Relaxed surfaces of Ni2B (Fddd)

Miller indices refer to the conventional cell with roughly a = 4.1 Å, b = 7.2 Å, c = 14.0 Å. A slab's termination, or an adsorbate's site, needn't be the most stable one. Unless it was free, the lattice is the bulk crystal's, which may come from another functional.

A (101) slab with O added as an adsorbate (20 B, 40 Ni and 1 O atoms), relaxed in r2SCAN with the first 32 atoms held:
61
Lattice="7.2202 0 0 0 7.2782 0 0 0 22.7476" pbc="T T F"
B 0.91 2.843 5.964
B 6.31 6.482 5.964
Ni 4.676 2.432 6.052
Ni 2.544 6.071 6.052
Ni 2.08 1.216 6.198
Ni 6.873 1.206 6.164
Ni 0.348 4.846 6.164
Ni 5.14 4.855 6.198
Ni 4.516 0.091 6.537
B 6.431 3.228 6.483
Ni 2.704 3.73 6.537
B 0.789 6.867 6.483
B 4.504 3.489 7.691
B 2.717 7.128 7.691
Ni 0.96 2.932 7.944
Ni 6.26 6.571 7.944
Ni 3.333 1.796 8.148
Ni 3.887 5.435 8.148
Ni 5.727 1.785 8.184
Ni 1.493 5.424 8.184
Ni 0.896 0.655 8.463
Ni 6.324 4.294 8.463
B 4.489 0.145 8.636
B 2.732 3.784 8.636
B 6.316 0.43 9.683
B 0.904 4.069 9.683
Ni 4.52 3.511 9.787
Ni 2.7 7.15 9.787
Ni 2.125 2.386 10.124
Ni 6.956 2.386 10.124
Ni 0.264 6.025 10.124
Ni 5.095 6.025 10.124
Ni 4.523 1.259 10.457
Ni 2.701 4.898 10.451
B 0.909 0.712 10.57
B 6.297 4.37 10.603
B 2.72 0.982 11.598
B 4.51 4.624 11.613
Ni 0.876 4.13 11.746
Ni 6.336 0.444 11.774
Ni 1.493 6.626 12.043
Ni 3.333 2.978 12.09
Ni 5.736 2.985 12.067
Ni 3.871 6.597 12.097
Ni 0.952 1.869 12.305
Ni 6.259 5.463 12.432
B 4.495 1.286 12.522
B 2.672 4.913 12.535
Ni 2.699 0.999 13.686
B 6.402 1.521 13.67
Ni 4.446 4.645 13.699
Ni 0.358 7.248 14.011
Ni 5.113 7.199 14.028
Ni 6.9 3.375 14.137
Ni 2.118 3.536 14.083
Ni 4.649 2.322 14.178
Ni 2.491 5.953 14.2
B 0.973 1.863 14.281
B 6.111 5.564 14.475
B 1.022 4.976 14.876
O 6.988 5.035 15.47

A (101) slab (20 B and 40 Ni atoms), relaxed in r2SCAN with the first 32 atoms held:
60
Lattice="7.2202 0 0 0 7.2782 0 0 0 22.7476" pbc="T T F"
B 0.91 2.843 5.964
B 6.31 6.482 5.964
Ni 4.676 2.432 6.052
Ni 2.544 6.071 6.052
Ni 2.08 1.216 6.198
Ni 6.873 1.206 6.164
Ni 0.348 4.846 6.164
Ni 5.14 4.855 6.198
Ni 4.516 0.091 6.537
B 6.431 3.228 6.483
Ni 2.704 3.73 6.537
B 0.789 6.867 6.483
B 4.504 3.489 7.691
B 2.717 7.128 7.691
Ni 0.96 2.932 7.944
Ni 6.26 6.571 7.944
Ni 3.333 1.796 8.148
Ni 3.887 5.435 8.148
Ni 5.727 1.785 8.184
Ni 1.493 5.424 8.184
Ni 0.896 0.655 8.463
Ni 6.324 4.294 8.463
B 4.489 0.145 8.636
B 2.732 3.784 8.636
B 6.316 0.43 9.683
B 0.904 4.069 9.683
Ni 4.52 3.511 9.787
Ni 2.7 7.15 9.787
Ni 2.125 2.386 10.124
Ni 6.956 2.386 10.124
Ni 0.264 6.025 10.124
Ni 5.095 6.025 10.124
Ni 4.519 1.262 10.461
Ni 2.701 4.901 10.461
B 0.903 0.704 10.567
B 6.318 4.344 10.568
B 2.727 0.989 11.612
B 4.493 4.629 11.612
Ni 6.321 0.481 11.784
Ni 0.9 4.118 11.786
Ni 3.333 2.979 12.101
Ni 5.727 2.988 12.063
Ni 1.493 6.627 12.064
Ni 3.888 6.618 12.102
Ni 0.955 1.842 12.308
Ni 6.267 5.484 12.306
B 4.503 1.286 12.557
B 2.718 4.925 12.556
Ni 2.706 1.043 13.708
Ni 4.517 4.683 13.707
B 6.431 1.541 13.777
B 0.791 5.179 13.765
Ni 5.141 7.197 14.05
Ni 2.082 3.556 14.05
Ni 6.875 3.564 14.085
Ni 0.348 7.205 14.086
Ni 4.678 2.341 14.194
Ni 2.542 5.978 14.196
B 0.912 1.927 14.286
B 6.312 5.565 14.282
